Relaxed structures from a DFT study of O2 adsorbed on bare Ir(111)

They can include metastable forms and reference structures, such as a clean host or a free molecule. Learned potentials proposed many of the starting structures, and made any amorphous part.

A slab (Ir64O2), relaxed in rev-vdW-DF2 with the first 32 atoms held:
66
Lattice="10.9141 0 0 -5.4571 9.4519 0 0 0 24.156" pbc="T T F"
Ir 0 1.575 5.033
Ir 2.729 1.575 5.033
Ir 5.457 1.575 5.033
Ir 8.186 1.575 5.033
Ir -1.364 3.938 5.033
Ir 1.364 3.938 5.033
Ir 4.092 3.938 5.033
Ir 6.821 3.938 5.033
Ir -2.729 6.302 5.033
Ir 0 6.302 5.033
Ir 2.729 6.302 5.033
Ir 5.457 6.302 5.033
Ir -4.092 8.664 5.033
Ir -1.364 8.664 5.033
Ir 1.364 8.664 5.033
Ir 4.092 8.664 5.033
Ir 1.364 0.788 7.26
Ir 4.092 0.788 7.26
Ir 6.821 0.788 7.26
Ir 9.55 0.788 7.26
Ir 0 3.15 7.26
Ir 2.729 3.15 7.26
Ir 5.457 3.15 7.26
Ir 8.186 3.15 7.26
Ir -1.364 5.514 7.26
Ir 1.364 5.514 7.26
Ir 4.092 5.514 7.26
Ir 6.821 5.514 7.26
Ir -2.729 7.877 7.26
Ir 0 7.877 7.26
Ir 2.729 7.877 7.26
Ir 5.457 7.877 7.26
Ir 0.011 0.004 9.445
Ir -1.352 2.366 9.444
Ir 6.822 2.355 9.447
Ir -2.721 4.721 9.444
Ir 5.458 4.722 9.448
Ir -4.093 7.09 9.442
Ir 4.09 7.087 9.448
Ir 2.726 9.446 9.437
Ir 1.372 2.363 9.458
Ir 4.097 2.358 9.455
Ir 2.73 4.725 9.454
Ir 0.002 4.751 9.49
Ir -1.37 7.084 9.451
Ir 1.341 7.072 9.48
Ir -2.705 9.434 9.49
Ir -0.021 9.433 9.482
Ir 0.002 1.577 11.639
Ir 2.728 1.589 11.643
Ir 5.466 1.59 11.639
Ir 8.198 1.58 11.633
Ir -1.369 3.932 11.634
Ir 1.378 3.926 11.643
Ir 4.099 3.937 11.644
Ir 6.824 3.929 11.636
Ir -2.791 6.268 11.612
Ir 2.751 6.299 11.641
Ir 5.45 6.3 11.634
Ir -4.104 8.658 11.635
Ir 1.437 8.697 11.615
Ir 4.106 8.671 11.633
Ir 0.006 6.317 11.749
Ir -1.338 8.658 11.747
O -0.337 6.874 13.615
O -1.037 8.089 13.614

A slab (Ir64O2), relaxed in vdW-DF2 with the first 32 atoms held:
66
Lattice="11.2731 0 0 -5.6365 9.7628 0 0 0 24.9504" pbc="T T F"
Ir 0 1.627 5.198
Ir 2.818 1.627 5.198
Ir 5.637 1.627 5.198
Ir 8.455 1.627 5.198
Ir -1.409 4.068 5.198
Ir 1.409 4.068 5.198
Ir 4.227 4.068 5.198
Ir 7.045 4.068 5.198
Ir -2.818 6.509 5.198
Ir 0 6.509 5.198
Ir 2.818 6.509 5.198
Ir 5.637 6.509 5.198
Ir -4.227 8.949 5.198
Ir -1.409 8.949 5.198
Ir 1.409 8.949 5.198
Ir 4.227 8.949 5.198
Ir 1.409 0.814 7.499
Ir 4.227 0.814 7.499
Ir 7.045 0.814 7.499
Ir 9.864 0.814 7.499
Ir 0 3.254 7.499
Ir 2.818 3.254 7.499
Ir 5.637 3.254 7.499
Ir 8.455 3.254 7.499
Ir -1.409 5.695 7.499
Ir 1.409 5.695 7.499
Ir 4.227 5.695 7.499
Ir 7.045 5.695 7.499
Ir -2.818 8.136 7.499
Ir 0 8.136 7.499
Ir 2.818 8.136 7.499
Ir 5.637 8.136 7.499
Ir 0.011 0.008 9.748
Ir -1.398 2.449 9.747
Ir -2.812 4.881 9.749
Ir -4.229 7.326 9.747
Ir 2.807 9.757 9.74
Ir 1.412 2.444 9.762
Ir 4.228 2.438 9.76
Ir 7.043 2.434 9.75
Ir -0.002 4.92 9.808
Ir 2.815 4.884 9.759
Ir 5.632 4.879 9.752
Ir -1.42 7.32 9.751
Ir 1.375 7.302 9.796
Ir 4.219 7.323 9.753
Ir -2.792 9.743 9.807
Ir -0.033 9.741 9.798
Ir -0.002 1.632 12.018
Ir 8.468 1.638 12.014
Ir 2.812 1.651 12.025
Ir 5.646 1.652 12.02
Ir -1.42 4.063 12.015
Ir 1.424 4.053 12.025
Ir 4.231 4.07 12.026
Ir 7.047 4.056 12.018
Ir -2.902 6.468 11.99
Ir 2.847 6.508 12.023
Ir 5.623 6.512 12.015
Ir -4.247 8.946 12.017
Ir 1.497 8.996 11.993
Ir 4.242 8.96 12.014
Ir 0.006 6.525 12.159
Ir -1.385 8.951 12.156
O -0.333 7.096 14.045
O -1.073 8.378 14.044

A slab (Ir64O2), relaxed in RPBE with the first 32 atoms held:
66
Lattice="10.9911 0 0 -5.4956 9.5186 0 0 0 24.3264" pbc="T T F"
Ir 0 1.586 5.068
Ir 2.748 1.586 5.068
Ir 5.496 1.586 5.068
Ir 8.244 1.586 5.068
Ir -1.373 3.966 5.068
Ir 1.373 3.966 5.068
Ir 4.121 3.966 5.068
Ir 6.869 3.966 5.068
Ir -2.748 6.346 5.068
Ir 0 6.346 5.068
Ir 2.748 6.346 5.068
Ir 5.496 6.346 5.068
Ir -4.121 8.725 5.068
Ir -1.373 8.725 5.068
Ir 1.373 8.725 5.068
Ir 4.121 8.725 5.068
Ir 1.373 0.794 7.311
Ir 4.121 0.794 7.311
Ir 6.869 0.794 7.311
Ir 9.617 0.794 7.311
Ir 0 3.173 7.311
Ir 2.748 3.173 7.311
Ir 5.496 3.173 7.311
Ir 8.244 3.173 7.311
Ir -1.373 5.553 7.311
Ir 1.373 5.553 7.311
Ir 4.121 5.553 7.311
Ir 6.869 5.553 7.311
Ir -2.748 7.932 7.311
Ir 0 7.932 7.311
Ir 2.748 7.932 7.311
Ir 5.496 7.932 7.311
Ir 0.012 0.003 9.508
Ir -1.361 2.382 9.507
Ir 1.382 2.38 9.522
Ir 4.127 2.374 9.518
Ir 6.87 2.372 9.51
Ir -2.739 4.754 9.507
Ir 2.749 4.758 9.517
Ir 5.496 4.755 9.511
Ir -4.12 7.14 9.506
Ir -1.379 7.134 9.515
Ir 1.35 7.122 9.545
Ir 4.119 7.136 9.512
Ir -0.021 9.498 9.546
Ir 2.745 9.511 9.501
Ir 0.002 4.786 9.556
Ir -2.722 9.5 9.556
Ir 0.003 1.588 11.716
Ir 2.747 1.602 11.721
Ir 5.504 1.602 11.716
Ir 8.256 1.591 11.711
Ir -1.379 3.959 11.712
Ir 1.389 3.953 11.721
Ir 4.129 3.965 11.722
Ir 6.873 3.956 11.713
Ir -2.813 6.31 11.688
Ir 2.772 6.343 11.719
Ir 5.488 6.345 11.712
Ir -4.133 8.718 11.713
Ir 4.136 8.732 11.71
Ir 1.45 8.76 11.691
Ir 0.005 6.363 11.84
Ir -1.346 8.717 11.837
O -0.339 6.925 13.72
O -1.041 8.145 13.719
